Relaxed surfaces of Te6Bi3Sb (R3m)

Miller indices refer to the conventional cell with roughly a = 4.4 Å, c = 62.3 Å. A slab's termination, or an adsorbate's site, needn't be the most stable one. Unless it was free, the lattice is the bulk crystal's, which may come from another functional.

A (0001) slab (3 Bi, 1 Sb and 6 Te atoms), relaxed in r2SCAN+D4 with the first 4 atoms held:
10
Lattice="4.3718 0 0 -2.1859 3.7861 0 0 0 32.4369" pbc="T T F"
Sb 0 0 12.963
Te 0 2.524 14.61
Te 2.186 1.262 17.648
Bi 0 0 19.371
Te 0 0 7.236
Bi 0 2.524 8.959
Te 2.186 1.262 11.023
Te 0 2.524 21.424
Bi 2.186 1.262 23.484
Te 0 0 25.202

A (11-20) slab (15 Bi, 5 Sb and 30 Te atoms), relaxed in r2SCAN+D4 with the first 10 atoms held:
50
Lattice="7.5722 0 0 2.5241 21.0509 0 0 0 23.2037" pbc="T T F"
Bi 2.524 2.043 11.602
Te 5.048 3.764 11.602
Te 7.572 6.838 11.602
Bi 2.524 8.567 11.602
Te 5.048 10.625 11.602
Sb 7.572 12.571 11.602
Te 2.524 14.218 11.602
Te 5.048 17.256 11.602
Bi 7.572 18.979 11.602
Te 2.524 21.034 11.602
Te 7.527 6.955 7.15
Te 5.093 3.688 7.208
Te 5.007 17.365 7.17
Te 10.088 21.033 7.233
Te 5.009 10.619 7.298
Bi 2.695 2.097 7.385
Bi 2.403 8.564 7.387
Te 2.583 14.215 7.384
Bi 7.422 18.967 7.391
Sb 7.836 12.717 7.483
Bi 6.23 8.55 9.247
Bi 3.695 19.025 9.25
Bi 6.409 1.983 9.265
Te 8.827 10.608 9.292
Sb 3.917 12.448 9.318
Te 6.296 21.044 9.259
Te 1.312 3.748 9.42
Te 3.706 6.84 9.398
Te 8.766 17.281 9.423
Te 6.351 14.202 9.469
Te 6.351 14.202 13.735
Te 1.312 3.748 13.783
Te 3.706 6.84 13.806
Te 8.766 17.281 13.78
Bi 6.409 1.983 13.939
Te 8.827 10.608 13.911
Sb 3.917 12.448 13.885
Te 6.296 21.044 13.944
Bi 6.23 8.55 13.957
Bi 3.695 19.025 13.954
Sb 7.836 12.717 15.721
Bi 2.695 2.097 15.819
Bi 2.403 8.564 15.816
Te 2.583 14.215 15.82
Bi 7.422 18.967 15.813
Te 5.009 10.619 15.906
Te 5.093 3.688 15.996
Te 5.007 17.365 16.033
Te 10.088 21.033 15.971
Te 7.527 6.955 16.054

A (0001) slab (3 Bi, 1 Sb and 6 Te atoms), relaxed in r2SCAN+D4 with the first 4 atoms held:
10
Lattice="4.3718 0 0 -2.1859 3.7861 0 0 0 32.4731" pbc="T T F"
Bi 0 0 13.068
Te 0 2.524 14.789
Te 2.186 1.262 17.863
Bi 0 0 19.592
Te 0 0 7.237
Bi 0 2.524 8.955
Te 2.186 1.262 11.015
Te 0 2.524 21.645
Sb 2.186 1.262 23.595
Te 0 0 25.238

A (1 0 -1 10) slab (12 Bi, 4 Sb and 24 Te atoms), relaxed in r2SCAN+D4 with the first 20 atoms held:
40
Lattice="4.3718 0 0 0 24.5442 0 0 0 24.7366" pbc="T T F"
Te 2.186 7.811 10.477
Te 0 19.991 10.532
Bi 0 9.943 10.671
Te 2.186 12.357 10.695
Bi 2.186 22.118 10.729
Bi 2.186 2.401 10.778
Sb 0 14.675 10.777
Te 0 24.53 10.755
Te 0 4.526 10.975
Te 2.186 16.737 11.012
Te 0 9.758 13.725
Te 2.186 21.938 13.78
Bi 2.186 11.89 13.918
Te 0 14.304 13.942
Te 2.186 1.932 14.002
Bi 0 4.348 14.025
Sb 2.186 16.622 14.024
Bi 0 24.065 13.976
Te 2.186 6.473 14.223
Te 0 18.684 14.259
Te 0 5.739 7.283
Te 2.186 17.887 7.346
Bi 2.186 7.695 7.517
Te 0 10.397 7.503
Te 2.186 22.51 7.512
Bi 0 19.846 7.565
Bi 0 0.158 7.806
Te 2.186 2.441 7.843
Sb 2.186 12.504 7.828
Te 0 14.725 7.946
Te 2.186 11.833 16.846
Bi 2.186 1.77 16.948
Bi 0 14.124 16.893
Te 0 24.024 16.915
Te 2.186 16.307 17.14
Sb 0 18.868 17.131
Te 0 3.959 17.24
Bi 2.186 6.643 17.188
Te 2.186 20.755 17.314
Te 0 8.602 17.392

A (10-17) slab (12 Bi, 4 Sb and 24 Te atoms), relaxed in r2SCAN+D4 with the first 16 atoms held:
40
Lattice="4.3718 0 0 -2.1859 22.8295 0 0 0 28.4364" pbc="T T F"
Te 0 18.419 11.587
Bi 2.186 20.806 11.953
Te 0 3.375 12.425
Te 2.186 0.052 12.451
Bi 2.186 5.458 12.92
Te 0 7.844 13.287
Sb 2.186 10.126 13.698
Te 0 12.134 14.224
Te 2.186 15.423 14.212
Bi 0 17.501 14.709
Te 2.186 19.884 15.078
Bi 0 22.271 15.444
Te 0 1.517 15.942
Te 2.186 4.84 15.916
Bi 0 6.923 16.411
Te 2.186 9.309 16.778
Te 2.186 12.167 7.317
Bi 0.001 14.063 7.816
Te 2.187 16.776 8.063
Bi 0.001 18.967 8.698
Te 2.187 1.784 8.961
Te 2.187 21.207 9.025
Bi 0.001 3.687 9.477
Te 2.186 6.372 9.846
Sb 0 8.408 10.465
Te 0 13.841 10.787
Te 2.187 10.605 10.906
Bi 2.187 15.934 11.087
Sb -0.001 11.659 17.326
Te 2.186 13.694 17.639
Te 0 17.022 17.602
Bi 2.186 19.292 17.972
Te 0 21.418 18.573
Bi -0.002 1.254 18.901
Te -0.001 6.473 19.323
Te 2.185 3.164 19.388
Bi 2.185 8.716 19.665
Te -0.001 10.896 20.264
Sb 2.185 13.475 20.524
Te -0.001 15.284 21.026
